Relaxed point defects in Ni3Pd2 (R-3m)

Each is one defect in a periodic cell, named by the atoms that it adds and removes. Nearby atoms may have rearranged, and its site needn't be the most stable one. Unless it was free, the lattice is the bulk crystal's, which may come from another functional.

One Ni vacancy (Ni71Pd48, net moment 1.4 μB), relaxed in r2SCAN:
119
Lattice="0 -9.1452 0 7.92 4.5726 0 14.52 12.9558 20.9377" pbc="T T T"
Ni 3.959 -5.334 1.93
Ni 2.641 -3.047 1.93
Ni 5.281 -3.046 1.93
Ni 7.921 -3.049 1.93
Ni 3.962 -0.762 1.93
Ni 6.602 -0.761 1.93
Ni 9.24 -0.762 1.929
Ni 2.64 1.524 1.93
Ni 5.28 1.526 1.93
Ni 7.92 1.524 1.929
Ni 6.599 3.811 1.929
Ni 9.241 3.809 1.93
Pd 3.959 -3.811 4.034
Pd 6.598 -3.811 4.033
Pd 5.279 -1.524 4.034
Pd 7.919 -1.524 4.035
Pd 10.558 -1.524 4.034
Pd 3.959 0.762 4.035
Pd 6.598 0.762 4.034
Pd 9.239 0.762 4.034
Pd 5.278 3.048 4.035
Pd 7.918 3.048 4.033
Pd 10.559 3.048 4.036
Pd 9.239 5.334 4.033
Pd 5.283 -4.574 6.439
Pd 6.603 -2.287 6.439
Pd 9.24 -2.287 6.439
Pd 5.281 0 6.44
Pd 7.921 0.002 6.438
Pd 10.562 0 6.44
Pd 6.601 2.288 6.439
Pd 9.242 2.288 6.438
Pd 11.883 2.285 6.44
Pd 7.921 4.572 6.436
Pd 10.56 4.572 6.439
Pd 11.88 6.858 6.439
Ni 6.603 -0.771 8.54
Ni 9.236 -0.771 8.54
Ni 7.919 1.522 8.547
Ni 10.553 1.53 8.54
Ni 13.198 1.525 8.547
Ni 11.871 3.812 8.54
Ni 10.561 6.097 8.547
Ni 13.205 6.103 8.54
Ni 11.888 8.385 8.54
Ni 6.623 3.823 8.555
Ni 9.217 3.823 8.555
Ni 7.919 6.07 8.555
Ni 7.92 -1.556 10.475
Ni 9.241 0.748 10.468
Ni 11.867 0.768 10.468
Ni 7.92 3.017 10.483
Ni 10.533 3.063 10.475
Ni 13.189 3.057 10.468
Ni 11.893 5.34 10.468
Ni 14.519 5.32 10.468
Ni 9.267 5.35 10.483
Ni 10.572 7.629 10.468
Ni 13.227 7.637 10.474
Ni 14.494 9.923 10.483
Ni 10.56 0.001 12.407
Ni 9.234 2.264 12.399
Ni 11.867 2.295 12.401
Ni 14.498 2.291 12.399
Ni 10.577 4.591 12.399
Ni 13.201 4.572 12.407
Ni 15.841 4.556 12.401
Ni 14.528 6.837 12.399
Ni 9.264 6.864 12.399
Ni 11.895 6.868 12.401
Ni 13.185 9.163 12.399
Pd 14.529 8.389 14.431
Pd 17.146 8.39 14.43
Pd 15.838 10.657 14.431
Pd 10.555 1.527 14.511
Pd 11.875 3.811 14.51
Pd 14.519 3.807 14.511
Pd 10.555 6.095 14.496
Pd 13.2 6.099 14.51
Pd 15.838 6.101 14.496
Pd 11.882 8.384 14.511
Pd 13.202 10.668 14.497
Pd 17.157 12.953 14.51
Pd 13.201 3.048 16.903
Pd 11.882 5.336 16.903
Pd 14.523 5.334 16.903
Pd 17.161 5.334 16.904
Pd 13.207 7.624 16.895
Pd 15.842 7.623 16.879
Pd 18.477 7.624 16.895
Pd 11.881 9.909 16.903
Pd 14.523 9.907 16.88
Pd 17.16 9.907 16.88
Pd 15.842 12.188 16.895
Pd 18.483 12.193 16.903
Ni 13.2 4.573 19.004
Ni 15.84 4.564 19
Ni 14.524 6.861 18.998
Ni 17.155 6.861 18.998
Ni 19.793 6.863 19
Ni 13.204 9.148 18.998
Ni 15.84 9.145 18.991
Ni 18.475 9.148 18.998
Ni 14.52 11.426 18.998
Ni 17.16 11.426 18.998
Ni 19.807 11.435 19
Ni 18.48 13.718 19.004
Ni 15.84 6.095 20.932
Ni 18.477 6.098 20.934
Ni 14.522 8.384 20.933
Ni 17.158 8.384 20.933
Ni 19.797 8.385 20.935
Ni 15.841 10.667 20.933
Ni 18.482 10.671 20.932
Ni 21.123 10.671 20.935
Ni 14.52 12.953 20.934
Ni 17.161 12.952 20.935
Ni 19.803 12.958 20.934
Ni 21.118 15.243 20.932

One Pd vacancy (Ni72Pd47, net moment 0.6 μB), relaxed in r2SCAN:
119
Lattice="0 -9.1452 0 7.92 4.5726 0 14.52 12.9558 20.9377" pbc="T T T"
Ni 1.319 -6.858 0.005
Ni 2.64 -4.573 0.006
Ni 5.28 -4.574 0.006
Ni 1.322 -2.286 0.005
Ni 3.964 -2.289 0.009
Ni 6.601 -2.285 0.005
Ni 2.64 -0.001 0.005
Ni 5.28 0 0.007
Ni 7.92 0.005 0.008
Ni 3.956 2.284 0.009
Ni 6.599 2.286 0.005
Ni 7.92 4.572 0.009
Ni 3.96 -5.335 1.941
Ni 5.286 -3.051 1.944
Ni 2.642 -3.048 1.941
Ni 7.921 -3.049 1.942
Ni 3.961 -0.763 1.941
Ni 6.601 -0.761 1.941
Ni 9.239 -0.761 1.941
Ni 2.635 1.522 1.944
Ni 5.279 1.525 1.941
Ni 7.92 1.53 1.943
Ni 6.602 3.811 1.942
Ni 9.24 3.811 1.942
Pd 3.963 -3.812 4.045
Pd 5.283 -1.527 4.045
Pd 7.919 -1.527 4.047
Pd 10.555 -1.527 4.045
Pd 3.954 0.76 4.046
Pd 6.599 0.767 4.045
Pd 9.237 0.767 4.045
Pd 5.281 3.05 4.047
Pd 10.556 3.049 4.046
Pd 6.608 -3.816 4.056
Pd 7.918 3.059 4.055
Pd 9.23 5.329 4.055
Pd 5.35 -4.574 6.436
Pd 6.637 -2.345 6.436
Pd 9.205 -2.346 6.436
Pd 5.281 0 6.425
Pd 7.921 0.003 6.434
Pd 10.561 0.001 6.425
Pd 6.635 2.348 6.435
Pd 9.208 2.347 6.436
Pd 11.884 2.285 6.434
Pd 10.492 4.571 6.436
Pd 11.879 6.858 6.435
Ni 6.605 -0.781 8.516
Ni 9.234 -0.781 8.516
Ni 7.92 1.539 8.525
Ni 10.546 1.537 8.516
Ni 13.212 1.517 8.525
Ni 6.647 3.839 8.517
Ni 9.19 3.839 8.516
Ni 11.861 3.815 8.516
Ni 7.92 6.041 8.517
Ni 10.547 6.089 8.525
Ni 13.213 6.11 8.516
Ni 11.898 8.387 8.517
Ni 9.241 0.76 10.449
Ni 11.878 0.763 10.449
Ni 13.199 3.05 10.449
Ni 11.883 5.335 10.449
Ni 14.519 5.333 10.449
Ni 10.561 7.623 10.45
Ni 7.92 -1.524 10.471
Ni 7.92 3.047 10.457
Ni 10.559 3.048 10.47
Ni 9.241 5.336 10.457
Ni 13.2 7.621 10.471
Ni 14.519 9.909 10.457
Ni 10.56 0 12.387
Ni 9.236 2.286 12.39
Ni 11.881 2.286 12.385
Ni 14.518 2.284 12.391
Ni 10.559 4.576 12.391
Ni 13.201 4.573 12.387
Ni 15.841 4.574 12.386
Ni 9.243 6.856 12.391
Ni 11.879 6.858 12.386
Ni 14.524 6.859 12.39
Ni 13.202 9.149 12.391
Ni 15.841 9.146 12.391
Pd 10.559 1.524 14.496
Pd 11.879 3.81 14.497
Pd 14.518 3.81 14.497
Pd 10.559 6.097 14.493
Pd 13.199 6.097 14.497
Pd 15.838 6.096 14.493
Pd 11.879 8.383 14.497
Pd 14.519 8.383 14.498
Pd 17.159 8.383 14.498
Pd 13.198 10.67 14.493
Pd 15.839 10.67 14.498
Pd 17.159 12.956 14.497
Pd 13.202 3.048 16.903
Pd 11.881 5.335 16.902
Pd 14.522 5.335 16.903
Pd 17.161 5.335 16.902
Pd 13.201 7.621 16.902
Pd 15.841 7.621 16.902
Pd 18.481 7.621 16.902
Pd 11.881 9.907 16.902
Pd 14.521 9.907 16.902
Pd 17.162 9.907 16.902
Pd 15.842 12.194 16.904
Pd 18.481 12.193 16.902
Ni 13.2 4.572 19.009
Ni 15.839 4.572 19.009
Ni 14.52 6.86 19.009
Ni 17.159 6.858 19.008
Ni 19.798 6.858 19.009
Ni 13.199 9.145 19.008
Ni 15.84 9.145 19.008
Ni 18.48 9.144 19.008
Ni 14.52 11.431 19.009
Ni 17.162 11.43 19.009
Ni 19.8 11.431 19.008
Ni 18.48 13.717 19.008
